Relaxed point defects in Cd2GeO4 (Pnma)

Each is one defect in a periodic cell, named by the atoms that it adds and removes. Nearby atoms may have rearranged, and its site needn't be the most stable one. Unless it was free, the lattice is the bulk crystal's, which may come from another functional.

One Cd vacancy (Cd79Ge40O160, charge -2), relaxed in r2SCAN:
279
Lattice="-11.1793 -6.5961 10.4409 11.1793 -6.5961 10.4409 0 6.5961 15.6614" pbc="T T T"
Ge -1.131 -1.671 2.961
O 0.516 -1.668 3.722
O -1.887 -0.285 3.816
Cd 0 -3.298 5.226
Cd -0.004 0.007 5.197
Cd -3.129 -1.652 5.299
O -3.735 -3.546 6.396
O -1.066 -1.645 6.444
O 4.524 -1.664 6.642
O 1.858 -3.55 6.68
O 1.851 0.244 6.682
O -0.543 1.643 6.739
Ge 1.097 1.649 7.484
Cd -5.605 -3.312 7.836
Cd 5.596 -3.302 7.845
Cd 2.455 -1.645 7.766
Cd -2.452 -4.94 7.896
Ge -1.096 -1.643 8.195
O -4.49 -4.949 9.028
O 6.639 -4.932 9.047
O -1.847 -3.049 9.003
O 0.543 -1.646 8.951
O -1.853 -0.246 9.01
O 1.077 -4.949 9.242
O 1.071 1.656 9.242
O 3.72 -3.04 9.288
O -5.048 -1.651 9.343
O 3.727 -0.239 9.284
Ge 4.476 -1.641 10.099
Cd -0.001 -6.596 10.441
Cd -8.117 -4.99 10.392
Cd 3.134 -4.948 10.376
Cd 0.001 -3.297 10.45
Cd -3.133 -1.645 10.513
Cd 0.009 0.009 10.458
Cd 0.008 3.319 10.463
Ge -4.482 -4.947 10.785
Ge 6.673 -4.941 10.802
O -6.121 -4.932 11.517
O -3.738 -6.35 11.605
O 7.389 -6.347 11.625
O 5.029 -4.93 11.559
O -3.725 -3.547 11.603
O 7.424 -3.538 11.611
O -3.725 0.251 11.613
O -1.074 -1.651 11.652
O -6.661 -1.64 11.849
O 1.85 -6.347 11.893
O 1.85 -3.542 11.9
O 4.504 -1.644 11.856
O 1.862 0.255 11.91
O 1.892 3.042 11.873
O -0.54 -4.95 11.956
O -0.519 1.645 11.957
O -9.066 -6.268 12.056
Ge -10.085 -4.984 12.687
Ge 1.1 -4.946 12.708
Ge 1.118 1.673 12.718
Cd -5.653 -6.578 13.04
Cd -5.608 -3.303 13.04
Cd 2.45 -1.638 12.997
Cd 5.58 -6.598 13.06
Cd 8.736 -4.99 13.115
Cd -2.47 -4.946 13.116
Cd 5.595 -3.295 13.063
Cd -5.59 0 13.052
Cd 5.589 0 13.051
Cd -2.434 1.696 13.139
Ge -1.108 -8.24 13.398
Ge -1.107 -1.643 13.409
O 0.553 4.926 14.047
O 0.533 -8.236 14.144
O -1.855 -6.838 14.213
O -4.523 -4.948 14.25
O -1.852 -3.052 14.217
O 0.53 -1.631 14.165
O -1.874 -0.246 14.208
O -1.811 3.536 14.222
O 6.66 -4.949 14.267
O -7.417 -6.848 14.545
O 3.72 -6.847 14.508
O -10.105 -4.94 14.476
O 1.073 -4.943 14.465
O -7.444 -3.053 14.5
O 3.725 -3.048 14.51
O 3.735 -0.246 14.505
O 1.089 1.683 14.472
O -5.043 -8.248 14.553
O 6.117 -8.245 14.579
O -5.056 -1.654 14.558
O 6.12 -1.645 14.57
Ge -6.673 -8.259 15.324
Ge 4.474 -8.25 15.318
Ge -6.7 -1.647 15.304
Ge 4.481 -1.647 15.319
Cd -8.073 -4.953 15.575
Cd 3.13 -4.951 15.607
Cd -0.026 0.066 15.646
Cd 3.132 1.659 15.597
Cd -3.134 -8.248 15.727
Cd 0 -6.6 15.669
Cd 0.007 -3.282 15.67
Cd 8.054 -1.656 15.722
Cd -3.138 -1.643 15.724
Cd 0.101 3.498 15.688
Ge 6.689 -4.951 16.021
Ge -4.499 -4.946 16.006
Ge -4.487 1.66 16.01
O -3.742 -10.14 16.817
O -3.745 -6.346 16.819
O 7.436 -6.349 16.843
O -6.136 -4.94 16.76
O 5.046 -4.947 16.77
O -3.737 -3.547 16.817
O 7.439 -3.548 16.832
O -3.73 0.255 16.82
O 5.063 1.635 16.753
O -3.752 3.061 16.822
O -1.084 -8.237 16.864
O -1.074 -1.631 16.858
O -1.152 4.88 16.9
O 1.861 -10.119 17.049
O 4.502 -8.249 17.073
O 1.853 -6.357 17.122
O -9.328 -3.547 17.116
O 1.858 -3.549 17.123
O 4.511 -1.651 17.076
O -6.665 -1.64 17.062
O 1.849 0.246 17.11
O 1.918 3.046 17.137
O -0.534 -4.94 17.17
O -0.514 1.696 17.159
Ge 1.103 -4.953 17.93
Ge 1.112 1.662 17.918
Cd 2.434 -8.282 18.23
Cd -8.725 -1.65 18.199
Cd 2.457 -1.639 18.213
Cd 2.435 4.98 18.207
Cd -2.436 -11.576 18.337
Cd -5.6 -6.593 18.27
Cd 5.58 -6.604 18.277
Cd -2.458 -4.957 18.331
Cd 8.724 -4.946 18.345
Cd -5.595 -3.294 18.264
Cd 5.594 -3.302 18.279
Cd -5.58 0.008 18.266
Cd 5.599 -0.003 18.274
Cd -2.435 1.686 18.313
Ge -1.113 -8.258 18.625
Ge -1.103 -1.643 18.614
O -1.919 -9.642 19.407
O 0.513 -8.292 19.385
O -1.85 -6.842 19.434
O -1.859 -3.048 19.42
O 9.328 -3.049 19.427
O 0.534 -1.656 19.373
O -1.854 -0.24 19.421
O 6.664 -4.956 19.482
O -4.512 -4.945 19.468
O -4.503 1.653 19.47
O -1.861 3.523 19.494
O 1.151 -11.476 19.643
O 3.751 -9.657 19.722
O 3.73 -6.851 19.723
O 1.073 -4.965 19.686
O -7.44 -3.048 19.712
O 3.736 -3.05 19.726
O 3.744 -0.251 19.724
O -7.437 -0.247 19.701
O 1.083 1.641 19.679
O 3.741 3.543 19.726
O -5.064 -8.231 19.791
O 6.135 -1.656 19.784
O -5.047 -1.649 19.773
Ge 4.486 -8.256 20.533
Ge 4.498 -1.651 20.538
Ge -6.69 -1.645 20.523
Cd 3.137 -4.953 20.82
Cd -8.055 -4.94 20.822
Cd 3.134 1.651 20.816
Cd -0.102 -10.094 20.856
Cd -3.133 -8.255 20.947
Cd 0.025 -6.662 20.897
Cd -0.007 -3.314 20.874
Cd -3.13 -1.646 20.937
Cd -0.001 0.004 20.874
Cd 8.071 -1.644 20.969
Ge -4.482 -4.949 21.224
Ge 6.698 -4.949 21.239
Ge -4.475 1.653 21.225
Ge 6.673 1.663 21.22
O -3.736 -6.35 22.038
O -6.121 -4.951 21.974
O 5.055 -4.942 21.986
O -3.726 -3.548 22.034
O 7.443 -3.544 22.043
O -3.72 0.25 22.036
O 7.416 0.251 21.999
O -6.118 1.648 21.965
O 5.042 1.652 21.991
O -1.09 -8.279 22.072
O -1.074 -1.653 22.079
O 10.104 -1.655 22.068
O 1.809 -10.132 22.322
O 1.873 -6.35 22.335
O 1.851 -3.544 22.326
O -6.661 -1.647 22.277
O 4.522 -1.648 22.294
O 1.853 0.242 22.33
O -0.531 -4.965 22.378
O -0.534 1.64 22.399
O -0.554 -11.523 22.496
Ge 1.106 -4.953 23.135
Ge 1.106 1.644 23.146
Cd 2.432 -8.293 23.405
Cd -8.737 -1.606 23.429
Cd 2.469 -1.65 23.428
Cd -2.45 -4.958 23.547
Cd -5.596 -3.301 23.48
Cd 5.607 -3.293 23.504
Cd -5.581 0.002 23.483
Cd 5.651 -0.018 23.504
Ge -1.119 -8.269 23.826
Ge -1.101 -1.65 23.836
Ge 10.083 -1.612 23.857
O 9.066 -0.327 24.489
O 0.518 -8.241 24.587
O -1.864 -6.85 24.634
O -1.851 -3.054 24.643
O 0.539 -1.646 24.587
O -1.893 -9.638 24.67
O -4.505 -4.952 24.688
O 6.66 -4.956 24.695
O -1.851 -0.249 24.65
O 3.724 -6.847 24.931
O 1.073 -4.945 24.891
O -7.425 -3.057 24.933
O 3.724 -3.05 24.941
O -7.391 -0.249 24.919
O 3.737 -0.246 24.938
O -5.03 -1.666 24.985
O 6.121 -1.664 25.027
Ge -6.674 -1.654 25.742
Ge 4.481 -1.649 25.758
Cd 3.132 -4.951 26.031
Cd -0.01 -9.915 26.08
Cd -0.01 -6.605 26.086
Cd -0.002 -3.299 26.094
Cd -3.136 -1.648 26.168
Cd 8.116 -1.606 26.152
Ge -4.477 -4.956 26.445
O 5.048 -4.946 27.201
O -1.071 -8.252 27.302
O -3.728 -6.357 27.259
O -3.72 -3.556 27.255
O -1.078 -1.647 27.302
O 1.853 -6.35 27.534
O 1.846 -3.547 27.54
O -6.64 -1.664 27.497
O 4.49 -1.648 27.515
O -0.544 -4.95 27.592
Ge 1.095 -4.953 28.348
Cd 2.451 -1.656 28.647
Cd -5.596 -3.294 28.698
Cd 5.604 -3.284 28.708
Cd -2.456 -4.951 28.778
Ge -1.098 -8.245 29.059
O 0.543 -8.239 29.804
O -1.852 -6.84 29.862
O -4.525 -4.932 29.901
O -1.859 -3.047 29.864
O 1.065 -4.951 30.1
O 3.734 -3.05 30.148
Cd 3.128 -4.945 31.244
Cd 0.002 -6.603 31.347
Cd 0 -3.298 31.317
O 1.886 -6.311 32.728
O -0.517 -4.927 32.821
Ge 1.131 -4.925 33.583
